Relaxed structures from a DFT study of gaseous CF2ClI; name: chlorodifluoroiodomethane

They can include metastable forms and fragments. An ion may have rearranged or come apart. Learned potentials proposed many of the starting structures.

The neutral form of CF2ClI (1 C, 1 Cl, 2 F and 1 I atoms, singlet), relaxed in ωB97X-D3(BJ):
5
pbc="F F F"
C -0.095 0.096 -0.007
F -1.051 0.08 -0.942
F -0.611 0.659 1.091
Cl 1.253 1.067 -0.576
I 0.503 -1.902 0.434

The cation of CF2ClI (1 C, 1 Cl, 2 F and 1 I atoms, charge +1, doublet), relaxed in ωB97X-D3(BJ):
5
pbc="F F F"
C -0.186 0.174 0.01
F -1.128 0.181 -0.886
F -0.614 0.609 1.158
Cl 1.295 0.912 -0.516
I 0.632 -1.876 0.234

The anion of CF2ClI (1 C, 1 Cl, 2 F and 1 I atoms, charge -1, doublet), relaxed in ωB97X-D3(BJ):
5
pbc="F F F"
C -0.071 0.197 -0.072
F -1.061 0.148 -0.988
F -0.488 1.049 0.89
Cl 1.377 0.937 -0.868
I 0.243 -2.331 1.038
